Relaxed structures from a DFT study of Mg in place of Zn at the 180° domain wall on (21-30) in wurtzite ZnO

They can include metastable forms and reference structures, such as a clean host or a free molecule. Learned potentials proposed many of the starting structures, and made any amorphous part.

The defect with the wall at one place (MgO108Zn107), relaxed in r2SCAN+rVV10:
216
Lattice="10.3901 0 0 0 8.5351 0 -0.0003 3.0373 28.6637" pbc="T T T"
O 2.86 0.242 0.387
O 8.056 0.242 0.388
Zn 4.889 0.257 0.399
Zn 10.084 0.258 0.4
Zn 2.291 2.05 0.757
Zn 7.486 2.05 0.758
O 0.262 2.069 0.753
O 5.457 2.068 0.753
O 2.857 5.736 1.459
Zn 4.883 5.743 1.476
O 8.052 5.736 1.46
Zn 10.078 5.743 1.476
O 0.282 7.567 1.798
Zn 2.256 7.558 1.783
O 5.476 7.567 1.797
Zn 7.451 7.558 1.783
O 2.877 2.684 2.504
Zn 4.848 2.687 2.498
O 8.072 2.684 2.504
Zn 10.044 2.687 2.498
Zn 2.252 4.513 2.847
Zn 7.447 4.513 2.847
O 0.28 4.512 2.859
O 5.474 4.512 2.859
O 2.873 8.173 3.552
Zn 4.843 8.178 3.559
O 8.068 8.173 3.553
Zn 10.038 8.179 3.559
O 0.276 1.469 3.913
Zn 2.247 1.463 3.912
O 5.47 1.469 3.913
Zn 7.442 1.463 3.912
O 2.873 5.121 4.612
Zn 4.843 5.124 4.619
O 8.068 5.121 4.612
Zn 10.038 5.124 4.619
O 0.275 6.953 4.961
Zn 2.248 6.951 4.958
O 5.47 6.953 4.961
Zn 7.443 6.951 4.958
O 2.873 2.072 5.672
Zn 4.846 2.074 5.675
O 8.068 2.072 5.672
Zn 10.041 2.075 5.675
O 0.275 3.905 6.021
Zn 2.246 3.902 6.015
O 5.47 3.905 6.021
Zn 7.441 3.902 6.015
O 2.873 7.556 6.721
Zn 4.844 7.563 6.722
O 8.068 7.557 6.721
Zn 10.039 7.563 6.721
Zn 2.245 0.847 7.074
Zn 7.44 0.847 7.074
O 0.275 0.853 7.081
O 5.47 0.853 7.081
O 2.877 4.514 7.775
Zn 4.849 4.513 7.786
O 8.072 4.514 7.774
Zn 10.044 4.513 7.786
O 0.279 6.342 8.13
Zn 2.251 6.339 8.135
O 5.474 6.341 8.13
Zn 7.446 6.339 8.135
O 2.879 1.458 8.837
O 8.074 1.458 8.836
Zn 4.853 1.468 8.851
Zn 10.048 1.468 8.851
O 0.259 3.29 9.174
Zn 2.286 3.283 9.158
O 5.454 3.29 9.174
Zn 7.48 3.283 9.157
O 2.859 6.957 9.881
Zn 4.888 6.976 9.876
O 8.055 6.957 9.88
Zn 10.084 6.977 9.875
O 0.263 8.784 10.246
Zn 2.292 8.768 10.235
O 5.458 8.784 10.246
Zn 7.486 8.768 10.234
Zn 0.299 3.91 11.035
O 2.328 3.894 11.024
Zn 5.494 3.91 11.036
O 7.523 3.894 11.024
Zn 2.897 5.702 11.392
O 4.926 5.721 11.387
Zn 8.092 5.702 11.39
O 10.121 5.722 11.386
Zn 0.305 9.394 12.113
O 2.331 9.388 12.097
Zn 5.5 9.395 12.113
O 7.526 9.388 12.096
Zn 2.932 2.675 12.42
O 4.906 2.684 12.433
Zn 8.127 2.675 12.419
O 10.101 2.684 12.432
Zn 0.341 6.341 13.13
O 2.312 6.338 13.138
Zn 5.534 6.341 13.132
O 7.506 6.338 13.136
Zn 2.936 8.166 13.487
O 4.909 8.165 13.497
Zn 8.131 8.165 13.486
O 10.104 8.164 13.497
Zn 0.345 3.295 14.193
O 2.316 3.29 14.189
Zn 5.54 3.295 14.195
O 7.51 3.29 14.188
Zn 2.941 5.116 14.547
O 4.913 5.122 14.546
Zn 8.136 5.116 14.543
O 10.107 5.121 14.542
Zn 0.346 8.775 15.258
O 2.316 8.775 15.252
Zn 5.539 8.777 15.257
O 7.51 8.773 15.251
Zn 2.94 2.071 15.597
O 4.913 2.072 15.598
Zn 8.134 2.069 15.593
O 10.107 2.07 15.595
Zn 0.342 5.724 16.302
O 2.316 5.727 16.306
Zn 5.539 5.729 16.305
O 7.511 5.729 16.301
Zn 2.939 7.556 16.66
O 4.912 7.557 16.66
Zn 8.138 7.557 16.658
O 10.11 7.556 16.663
Zn 0.342 2.684 17.353
O 2.317 2.681 17.359
Zn 5.538 2.679 17.36
O 7.511 2.678 17.356
Zn 2.946 4.51 17.719
O 4.918 4.51 17.715
Zn 8.141 4.505 17.701
O 10.113 4.511 17.717
Zn 0.342 8.173 18.425
O 2.316 8.165 18.42
Zn 5.539 8.167 18.42
O 7.511 8.169 18.417
Zn 2.938 9.995 18.768
O 4.912 9.996 18.769
Zn 8.137 9.998 18.767
O 10.11 10.003 18.769
Mg 0.334 5.12 19.472
O 2.298 5.118 19.471
Zn 5.554 5.119 19.472
O 7.528 5.119 19.47
Zn 2.946 6.939 19.824
O 4.918 6.944 19.826
O 10.113 6.943 19.825
Zn 8.141 6.957 19.827
Zn 0.341 10.607 20.537
O 2.316 10.606 20.529
Zn 5.538 10.604 20.529
O 7.511 10.602 20.529
Zn 2.947 3.903 20.872
O 4.918 3.901 20.877
Zn 8.14 3.893 20.885
O 10.112 3.904 20.875
Zn 0.341 7.562 21.583
O 2.316 7.556 21.583
Zn 5.538 7.557 21.587
O 7.51 7.556 21.587
Zn 2.94 9.385 21.936
O 4.913 9.386 21.939
Zn 8.134 9.385 21.94
O 10.107 9.387 21.942
Zn 0.341 4.502 22.64
O 2.316 4.507 22.635
Zn 5.538 4.508 22.639
O 7.51 4.507 22.64
Zn 2.939 6.336 22.992
O 4.912 6.337 22.993
Zn 8.138 6.335 22.993
O 10.11 6.336 22.991
Zn 0.342 9.993 23.705
O 2.315 9.992 23.699
Zn 5.536 9.994 23.702
O 7.509 9.992 23.701
Zn 2.942 3.287 24.039
O 4.913 3.29 24.046
Zn 8.136 3.287 24.044
O 10.107 3.288 24.049
Zn 0.343 6.946 24.751
O 2.315 6.942 24.752
Zn 5.538 6.947 24.752
O 7.51 6.942 24.752
Zn 2.942 8.768 25.102
O 4.913 8.773 25.109
Zn 8.137 8.768 25.103
O 10.107 8.772 25.11
Zn 0.339 3.898 25.813
O 2.311 3.899 25.8
Zn 5.532 3.898 25.811
O 7.505 3.899 25.803
Zn 2.937 5.723 26.165
O 4.909 5.726 26.16
Zn 8.132 5.723 26.166
O 10.104 5.726 26.16
Zn 0.334 9.388 26.878
O 2.308 9.379 26.864
Zn 5.529 9.388 26.878
O 7.503 9.379 26.865
Zn 2.902 11.204 27.184
O 4.928 11.21 27.201
Zn 8.097 11.204 27.186
O 10.124 11.21 27.202
O 2.328 6.342 27.91
O 7.523 6.342 27.911
Zn 0.299 6.361 27.906
Zn 5.494 6.361 27.906
Zn 2.896 8.153 28.261
O 4.925 8.169 28.273
Zn 8.091 8.154 28.262
O 10.12 8.169 28.274

The defect with the wall at one place (MgO108Zn107), relaxed in r2SCAN+rVV10:
216
Lattice="10.3901 0 0 0 8.5351 0 -0.0003 3.0373 28.6637" pbc="T T T"
O 2.864 0.241 0.391
O 8.058 0.241 0.391
Zn 4.892 0.257 0.403
Zn 10.087 0.257 0.403
Zn 2.294 2.05 0.757
Zn 7.489 2.05 0.758
O 0.265 2.069 0.753
O 5.46 2.068 0.754
O 2.86 5.735 1.463
Zn 4.886 5.742 1.48
O 8.055 5.735 1.464
Zn 10.081 5.742 1.48
O 0.285 7.566 1.799
Zn 2.259 7.557 1.785
O 5.479 7.566 1.8
Zn 7.453 7.557 1.786
O 2.879 2.685 2.503
Zn 4.851 2.688 2.498
O 8.073 2.685 2.505
Zn 10.045 2.688 2.497
O 0.281 4.511 2.864
Zn 2.254 4.513 2.852
O 5.477 4.511 2.864
Zn 7.449 4.513 2.853
O 2.875 8.172 3.555
Zn 4.845 8.178 3.562
O 8.07 8.173 3.555
Zn 10.04 8.177 3.561
O 0.278 1.469 3.909
Zn 2.249 1.463 3.909
O 5.472 1.469 3.912
Zn 7.444 1.463 3.913
O 2.874 5.12 4.618
Zn 4.845 5.124 4.623
O 8.068 5.122 4.618
Zn 10.039 5.122 4.624
O 0.277 6.952 4.962
Zn 2.251 6.95 4.959
O 5.471 6.954 4.965
Zn 7.445 6.954 4.963
O 2.874 2.076 5.668
Zn 4.846 2.076 5.671
O 8.068 2.075 5.672
Zn 10.042 2.072 5.667
O 0.274 3.903 6.029
Zn 2.246 3.903 6.024
O 5.472 3.904 6.027
Zn 7.445 3.904 6.026
O 2.874 7.559 6.723
Zn 4.847 7.562 6.726
O 8.068 7.564 6.725
Zn 10.042 7.566 6.719
O 0.272 0.858 7.08
Zn 2.242 0.851 7.067
O 5.467 0.857 7.081
Zn 7.438 0.858 7.085
O 2.873 4.515 7.783
Zn 4.846 4.514 7.786
O 8.068 4.513 7.786
Zn 10.042 4.521 7.792
O 0.275 6.35 8.135
Zn 2.248 6.344 8.133
O 5.472 6.343 8.135
Zn 7.445 6.343 8.134
O 2.856 1.465 8.836
Zn 4.83 1.466 8.838
O 8.089 1.466 8.837
Mg 10.052 1.468 8.836
O 0.271 3.292 9.192
Zn 2.243 3.303 9.193
O 5.467 3.291 9.192
Zn 7.439 3.287 9.19
O 2.874 6.949 9.895
Zn 4.847 6.951 9.896
O 8.068 6.954 9.896
Zn 10.043 6.956 9.902
O 0.271 8.788 10.241
O 5.467 8.783 10.243
Zn 7.438 8.786 10.238
Zn 2.242 8.774 10.251
O 8.068 3.904 10.95
O 2.874 3.903 10.952
Zn 4.847 3.904 10.953
Zn 10.042 3.91 10.95
O 0.278 5.736 11.308
Zn 2.25 5.732 11.306
O 5.471 5.733 11.306
Zn 7.444 5.734 11.303
O 2.874 9.389 12.005
Zn 4.847 9.391 12.006
O 8.068 9.389 12.002
Zn 10.043 9.385 12.007
O 0.274 2.684 12.358
Zn 2.247 2.682 12.359
O 5.472 2.684 12.36
Zn 7.446 2.684 12.358
O 2.875 6.34 13.067
Zn 4.849 6.341 13.069
O 8.069 6.34 13.066
Zn 10.042 6.341 13.071
O 0.277 8.171 13.416
Zn 2.248 8.169 13.41
O 5.471 8.172 13.413
Zn 7.442 8.171 13.406
O 2.874 3.289 14.118
Zn 4.846 3.294 14.119
O 8.069 3.289 14.12
Zn 10.041 3.293 14.117
O 0.276 5.12 14.476
Zn 2.247 5.116 14.47
O 5.471 5.121 14.476
Zn 7.442 5.116 14.469
O 2.879 8.782 15.169
Zn 4.851 8.78 15.179
O 8.073 8.781 15.168
Zn 10.045 8.781 15.18
O 0.28 2.073 15.527
Zn 2.252 2.071 15.533
O 5.475 2.073 15.527
Zn 7.447 2.071 15.533
O 2.88 5.727 16.231
Zn 4.855 5.736 16.245
O 8.075 5.727 16.231
Zn 10.05 5.736 16.245
O 0.26 7.558 16.569
Zn 2.287 7.551 16.552
O 5.455 7.558 16.568
Zn 7.482 7.551 16.552
O 2.861 2.689 17.277
Zn 4.89 2.708 17.273
O 8.055 2.689 17.278
Zn 10.085 2.709 17.273
O 0.264 4.517 17.641
Zn 2.293 4.501 17.629
O 5.459 4.517 17.641
Zn 7.488 4.501 17.629
Zn 0.301 8.178 18.431
O 2.33 8.162 18.419
Zn 5.496 8.178 18.43
O 7.525 8.161 18.418
Zn 2.899 9.97 18.789
O 4.928 9.989 18.785
Zn 8.094 9.969 18.789
O 10.123 9.989 18.785
Zn 0.307 5.128 19.507
O 2.333 5.121 19.491
Zn 5.502 5.128 19.507
O 7.528 5.121 19.491
Zn 2.934 6.943 19.814
Zn 8.13 6.943 19.814
O 4.909 6.952 19.828
O 10.104 6.952 19.828
Zn 0.342 10.607 20.53
O 2.314 10.604 20.535
Zn 5.537 10.607 20.529
O 7.509 10.604 20.535
Zn 2.939 3.898 20.878
O 4.911 3.897 20.89
Zn 8.134 3.898 20.878
O 10.106 3.897 20.89
Zn 0.348 7.564 21.59
O 2.318 7.558 21.584
Zn 5.543 7.563 21.59
O 7.513 7.558 21.584
Zn 2.944 9.383 21.943
O 4.915 9.389 21.944
Zn 8.139 9.383 21.943
O 10.111 9.389 21.944
Zn 0.348 4.509 22.65
O 2.319 4.506 22.643
Zn 5.543 4.509 22.649
O 7.513 4.506 22.644
Zn 2.943 6.336 22.989
O 4.916 6.338 22.992
Zn 8.138 6.336 22.989
O 10.111 6.338 22.992
Zn 0.346 9.995 23.707
O 2.319 9.992 23.704
Zn 5.541 9.994 23.706
O 7.514 9.992 23.704
Zn 2.946 3.287 24.046
Zn 8.141 3.286 24.046
O 4.916 3.289 24.052
O 10.111 3.29 24.052
Zn 0.347 6.948 24.752
O 2.319 6.942 24.751
Zn 5.542 6.948 24.752
O 7.514 6.941 24.752
Zn 2.946 8.767 25.105
O 4.917 8.773 25.112
Zn 8.142 8.767 25.105
O 10.112 8.773 25.112
Zn 0.343 3.898 25.817
O 2.315 3.899 25.805
Zn 5.538 3.898 25.817
O 7.51 3.899 25.806
Zn 2.941 5.724 26.165
O 4.913 5.726 26.16
Zn 8.136 5.723 26.166
O 10.108 5.726 26.16
Zn 0.339 9.388 26.881
O 2.313 9.378 26.867
Zn 5.534 9.388 26.881
O 7.508 9.378 26.867
Zn 2.906 11.203 27.188
O 4.933 11.21 27.204
Zn 8.101 11.203 27.188
O 10.128 11.21 27.204
O 2.332 6.342 27.91
O 7.527 6.342 27.911
Zn 0.303 6.361 27.906
Zn 5.498 6.361 27.907
Zn 2.9 8.153 28.265
O 4.929 8.169 28.277
Zn 8.095 8.153 28.265
O 10.124 8.169 28.277

The defect with the wall at one place (MgO108Zn107), relaxed in r2SCAN+rVV10:
216
Lattice="10.3901 0 0 0 8.5351 0 -0.0003 3.0373 28.6637" pbc="T T T"
O 2.861 0.242 0.387
O 8.056 0.242 0.387
Zn 4.89 0.257 0.399
Zn 10.085 0.257 0.398
Zn 2.292 2.05 0.757
Zn 7.487 2.05 0.757
O 0.263 2.068 0.752
O 5.458 2.068 0.753
O 2.858 5.736 1.459
Zn 4.884 5.743 1.475
O 8.053 5.736 1.459
Zn 10.079 5.743 1.475
O 0.283 7.567 1.796
Zn 2.257 7.558 1.783
O 5.478 7.567 1.796
Zn 7.452 7.558 1.783
O 2.878 2.684 2.503
Zn 4.85 2.687 2.498
O 8.073 2.684 2.503
Zn 10.045 2.687 2.498
Zn 2.253 4.513 2.847
Zn 7.448 4.513 2.847
O 0.281 4.512 2.858
O 5.476 4.512 2.858
O 2.874 8.173 3.552
Zn 4.845 8.178 3.559
O 8.069 8.173 3.552
Zn 10.04 8.178 3.558
O 0.277 1.469 3.912
Zn 2.249 1.463 3.911
O 5.472 1.469 3.912
Zn 7.444 1.463 3.911
O 2.874 5.121 4.612
Zn 4.845 5.124 4.618
O 8.069 5.121 4.611
Zn 10.04 5.124 4.617
O 0.277 6.953 4.96
Zn 2.25 6.951 4.958
O 5.472 6.953 4.96
Zn 7.445 6.952 4.958
O 2.875 2.072 5.672
Zn 4.848 2.074 5.675
O 8.07 2.072 5.671
Zn 10.043 2.075 5.674
O 0.277 3.905 6.019
Zn 2.248 3.902 6.015
O 5.472 3.905 6.021
Zn 7.442 3.902 6.013
O 2.875 7.557 6.72
Zn 4.846 7.563 6.721
O 8.07 7.557 6.72
Zn 10.041 7.563 6.721
Zn 2.248 0.847 7.074
Zn 7.443 0.848 7.074
O 0.277 0.853 7.079
O 5.472 0.853 7.08
O 2.879 4.514 7.774
Zn 4.851 4.513 7.785
O 8.074 4.514 7.773
Zn 10.046 4.513 7.784
O 0.281 6.341 8.129
Zn 2.253 6.339 8.135
O 5.476 6.342 8.13
Zn 7.448 6.339 8.135
O 2.881 1.459 8.835
Zn 4.855 1.468 8.85
O 8.075 1.459 8.836
Zn 10.05 1.467 8.848
O 0.261 3.289 9.171
Zn 2.289 3.283 9.159
O 5.455 3.29 9.173
Zn 7.481 3.284 9.155
O 2.86 6.958 9.88
Zn 4.889 6.976 9.876
O 8.057 6.957 9.879
Zn 10.086 6.974 9.876
O 0.265 8.783 10.242
Zn 2.295 8.77 10.235
O 5.458 8.784 10.245
Zn 7.487 8.767 10.232
Zn 0.297 3.906 11.031
O 2.329 3.893 11.025
Zn 5.495 3.91 11.035
O 7.524 3.896 11.022
Zn 2.895 5.703 11.391
O 4.925 5.721 11.387
Zn 8.095 5.703 11.392
O 10.124 5.721 11.389
Zn 0.303 9.398 12.105
O 2.333 9.391 12.096
Zn 5.5 9.395 12.112
O 7.526 9.387 12.094
Zn 2.937 2.678 12.427
O 4.911 2.686 12.435
Zn 8.132 2.673 12.41
O 10.107 2.687 12.437
Zn 0.338 6.347 13.137
O 2.312 6.338 13.138
Zn 5.535 6.342 13.131
O 7.507 6.341 13.136
Zn 2.934 8.166 13.486
O 4.908 8.165 13.496
Zn 8.132 8.168 13.486
O 10.105 8.171 13.497
Mg 0.334 3.296 14.192
O 2.297 3.292 14.188
Zn 5.556 3.296 14.194
O 7.528 3.291 14.188
Zn 2.946 5.109 14.543
O 4.917 5.119 14.544
Zn 8.141 5.126 14.547
O 10.112 5.118 14.543
Zn 0.343 8.78 15.263
O 2.316 8.777 15.251
Zn 5.539 8.777 15.255
O 7.51 8.773 15.252
Zn 2.944 2.076 15.588
O 4.917 2.074 15.595
Zn 8.139 2.064 15.603
O 10.112 2.077 15.594
Zn 0.342 5.733 16.301
O 2.316 5.728 16.301
Zn 5.537 5.728 16.305
O 7.51 5.728 16.305
Zn 2.94 7.557 16.656
O 4.913 7.557 16.659
Zn 8.134 7.556 16.66
O 10.106 7.558 16.662
Zn 0.34 2.673 17.36
O 2.316 2.678 17.355
Zn 5.537 2.68 17.359
O 7.51 2.678 17.36
Zn 2.938 4.507 17.709
O 4.912 4.508 17.711
Zn 8.137 4.507 17.711
O 10.11 4.507 17.709
Zn 0.344 8.166 18.422
O 2.315 8.165 18.417
Zn 5.537 8.166 18.419
O 7.509 8.165 18.42
Zn 2.94 9.996 18.765
O 4.912 9.996 18.768
Zn 8.134 9.994 18.77
O 10.107 9.994 18.771
Zn 0.343 5.117 19.469
O 2.315 5.117 19.47
Zn 5.537 5.117 19.471
O 7.51 5.117 19.47
Zn 2.94 6.946 19.825
O 4.912 6.946 19.826
Zn 8.135 6.945 19.826
O 10.107 6.945 19.827
Zn 0.343 10.604 20.531
O 2.315 10.602 20.527
Zn 5.537 10.603 20.529
O 7.509 10.603 20.53
Zn 2.94 3.897 20.876
O 4.912 3.898 20.878
Zn 8.135 3.897 20.877
O 10.108 3.898 20.878
Zn 0.342 7.556 21.586
O 2.315 7.555 21.585
Zn 5.537 7.556 21.586
O 7.51 7.555 21.586
Zn 2.94 9.384 21.936
O 4.912 9.385 21.939
Zn 8.135 9.384 21.938
O 10.108 9.385 21.939
Zn 0.343 4.508 22.638
O 2.315 4.507 22.636
Zn 5.537 4.507 22.638
O 7.51 4.507 22.637
Zn 2.94 6.335 22.991
O 4.912 6.336 22.993
Zn 8.135 6.335 22.992
O 10.107 6.336 22.993
Zn 0.341 9.993 23.702
O 2.315 9.992 23.698
Zn 5.536 9.993 23.701
O 7.509 9.992 23.699
Zn 2.942 3.286 24.04
O 4.912 3.289 24.045
Zn 8.137 3.287 24.04
O 10.108 3.289 24.045
Zn 0.343 6.947 24.752
O 2.315 6.941 24.752
Zn 5.538 6.947 24.752
O 7.509 6.942 24.752
Zn 2.942 8.768 25.101
O 4.912 8.773 25.108
Zn 8.137 8.768 25.102
O 10.108 8.773 25.108
Zn 0.338 3.898 25.81
O 2.311 3.899 25.8
Zn 5.533 3.898 25.81
O 7.506 3.899 25.8
Zn 2.937 5.723 26.165
O 4.909 5.725 26.159
Zn 8.132 5.723 26.165
O 10.104 5.725 26.159
Zn 0.335 9.388 26.877
O 2.309 9.379 26.863
Zn 5.529 9.388 26.877
O 7.504 9.379 26.864
Zn 2.902 11.204 27.184
O 4.929 11.21 27.2
Zn 8.098 11.204 27.184
O 10.124 11.21 27.2
O 2.329 6.342 27.909
O 7.524 6.342 27.91
Zn 0.3 6.36 27.905
Zn 5.495 6.36 27.905
Zn 2.897 8.154 28.261
O 4.926 8.169 28.272
Zn 8.092 8.153 28.261
O 10.121 8.169 28.272

The defect with the wall at one place (MgO108Zn107), relaxed in r2SCAN+rVV10:
216
Lattice="10.3901 0 0 0 8.5351 0 -0.0003 3.0373 28.6637" pbc="T T T"
O 2.861 0.242 0.388
O 8.056 0.242 0.388
Zn 4.89 0.256 0.399
Zn 10.085 0.257 0.4
O 0.263 2.069 0.751
Zn 2.292 2.05 0.754
O 5.458 2.068 0.751
Zn 7.487 2.05 0.755
O 2.857 5.736 1.461
Zn 4.884 5.742 1.476
O 8.053 5.735 1.46
Zn 10.079 5.743 1.476
O 0.283 7.567 1.798
Zn 2.257 7.558 1.784
O 5.478 7.566 1.797
Zn 7.452 7.557 1.784
O 2.878 2.686 2.5
Zn 4.85 2.688 2.495
O 8.074 2.686 2.5
Zn 10.045 2.689 2.495
Zn 7.449 4.513 2.85
O 0.281 4.513 2.861
Zn 2.254 4.513 2.85
O 5.476 4.512 2.86
O 2.875 8.172 3.554
Zn 4.846 8.177 3.56
O 8.069 8.172 3.553
Zn 10.04 8.178 3.56
O 0.278 1.469 3.908
Zn 2.249 1.463 3.907
O 5.473 1.469 3.907
Zn 7.444 1.464 3.907
O 2.875 5.122 4.615
Zn 4.846 5.125 4.62
O 8.07 5.122 4.615
Zn 10.041 5.125 4.62
O 0.278 6.955 4.965
Zn 2.251 6.952 4.96
O 5.473 6.954 4.964
Zn 7.446 6.953 4.961
O 2.875 2.075 5.665
Zn 4.847 2.075 5.667
O 8.07 2.075 5.665
Zn 10.042 2.077 5.667
O 0.278 3.905 6.023
Zn 2.25 3.902 6.022
O 5.473 3.903 6.023
Zn 7.445 3.903 6.021
O 2.875 7.558 6.725
Zn 4.849 7.561 6.728
O 8.071 7.56 6.725
Zn 10.044 7.562 6.729
O 0.278 0.857 7.072
Zn 2.249 0.853 7.068
O 5.473 0.856 7.073
Zn 7.444 0.854 7.068
O 2.876 4.509 7.782
Zn 4.847 4.514 7.782
O 8.071 4.51 7.78
Zn 10.042 4.516 7.782
O 0.278 6.342 8.136
Zn 2.248 6.336 8.129
O 5.473 6.34 8.135
Zn 7.443 6.337 8.128
O 2.879 1.465 8.827
Zn 4.852 1.464 8.838
O 8.075 1.467 8.828
Zn 10.048 1.465 8.837
O 0.282 3.293 9.186
Zn 2.254 3.289 9.195
O 5.476 3.291 9.187
Zn 7.448 3.291 9.192
O 2.881 6.946 9.892
O 8.077 6.948 9.891
Zn 4.855 6.955 9.904
Zn 10.051 6.954 9.906
O 0.261 8.777 10.226
Zn 2.288 8.771 10.213
O 5.455 8.777 10.227
Zn 7.482 8.772 10.211
O 2.865 3.909 10.939
Zn 4.893 3.928 10.933
O 8.053 3.912 10.936
Zn 10.084 3.924 10.933
O 0.263 5.735 11.303
Zn 2.292 5.721 11.289
O 5.459 5.737 11.301
Zn 7.489 5.724 11.29
Zn 0.297 9.402 12.083
O 2.33 9.384 12.078
Zn 5.493 9.395 12.089
O 7.522 9.38 12.078
O 4.933 2.673 12.445
Zn 8.095 2.652 12.442
O 10.123 2.677 12.446
Zn 2.905 2.656 12.453
O 2.333 6.341 13.152
Zn 5.5 6.347 13.167
O 7.526 6.342 13.152
Zn 0.304 6.354 13.17
Zn 2.93 8.164 13.474
O 4.905 8.171 13.488
Zn 8.128 8.164 13.475
O 10.102 8.178 13.488
Mg 0.333 3.296 14.187
O 2.295 3.29 14.191
Zn 5.546 3.292 14.188
O 7.519 3.29 14.195
Zn 2.94 5.112 14.538
Zn 8.136 5.126 14.543
O 10.108 5.115 14.548
O 4.912 5.114 14.55
O 2.315 8.779 15.243
Zn 5.539 8.782 15.249
O 7.51 8.777 15.245
Zn 0.342 8.785 15.256
Zn 2.944 2.073 15.595
O 4.915 2.075 15.6
Zn 8.142 2.063 15.609
O 10.113 2.08 15.595
Zn 0.343 5.734 16.308
O 2.316 5.726 16.303
Zn 5.538 5.728 16.311
O 7.509 5.726 16.308
Zn 2.939 7.558 16.648
O 4.912 7.558 16.652
Zn 8.132 7.557 16.653
O 10.106 7.56 16.656
Zn 0.339 2.674 17.362
O 2.314 2.678 17.358
Zn 5.538 2.679 17.362
O 7.511 2.678 17.363
Zn 2.939 4.507 17.711
O 4.912 4.507 17.714
Zn 8.135 4.508 17.714
O 10.108 4.508 17.712
Zn 0.343 8.166 18.418
O 2.315 8.164 18.411
Zn 5.535 8.166 18.415
O 7.508 8.165 18.414
Zn 2.939 9.994 18.766
O 4.912 9.994 18.768
Zn 8.134 9.992 18.772
O 10.107 9.994 18.771
Zn 0.343 5.117 19.473
O 2.315 5.117 19.471
Zn 5.537 5.117 19.474
O 7.509 5.117 19.473
Zn 2.939 6.947 19.821
O 4.912 6.947 19.823
Zn 8.134 6.946 19.823
O 10.107 6.946 19.824
Zn 0.342 10.603 20.532
O 2.315 10.601 20.528
Zn 5.536 10.602 20.53
O 7.509 10.602 20.53
Zn 2.939 3.896 20.877
O 4.912 3.897 20.88
Zn 8.135 3.896 20.879
O 10.108 3.897 20.879
Zn 0.342 7.556 21.584
O 2.315 7.555 21.582
Zn 5.537 7.556 21.584
O 7.51 7.555 21.583
Zn 2.939 9.383 21.938
O 4.912 9.384 21.939
Zn 8.134 9.383 21.939
O 10.107 9.384 21.94
Zn 0.343 4.507 22.64
O 2.315 4.506 22.637
Zn 5.537 4.507 22.639
O 7.509 4.506 22.638
Zn 2.94 6.335 22.989
O 4.913 6.336 22.991
Zn 8.135 6.335 22.991
O 10.107 6.336 22.991
Zn 0.341 9.993 23.703
O 2.314 9.991 23.699
Zn 5.536 9.993 23.702
O 7.509 9.991 23.7
Zn 2.942 3.286 24.041
O 4.912 3.288 24.046
Zn 8.136 3.286 24.041
O 10.107 3.289 24.046
O 2.314 6.941 24.75
Zn 0.343 6.947 24.75
Zn 5.538 6.947 24.75
O 7.509 6.941 24.75
Zn 2.941 8.767 25.103
O 4.912 8.772 25.108
Zn 8.137 8.768 25.103
O 10.108 8.772 25.109
Zn 0.338 3.897 25.811
O 2.31 3.898 25.8
Zn 5.533 3.897 25.811
O 7.505 3.898 25.801
Zn 2.937 5.723 26.163
O 4.908 5.725 26.158
Zn 8.132 5.722 26.163
O 10.103 5.725 26.158
Zn 0.334 9.387 26.878
O 2.308 9.379 26.864
Zn 5.529 9.388 26.877
O 7.503 9.379 26.864
Zn 2.902 11.203 27.185
O 4.928 11.21 27.2
Zn 8.097 11.203 27.185
O 10.124 11.21 27.201
O 2.328 6.343 27.907
O 7.523 6.342 27.908
Zn 0.299 6.361 27.903
Zn 5.494 6.36 27.903
Zn 2.896 8.154 28.262
O 4.925 8.168 28.273
Zn 8.091 8.153 28.262
O 10.12 8.168 28.274
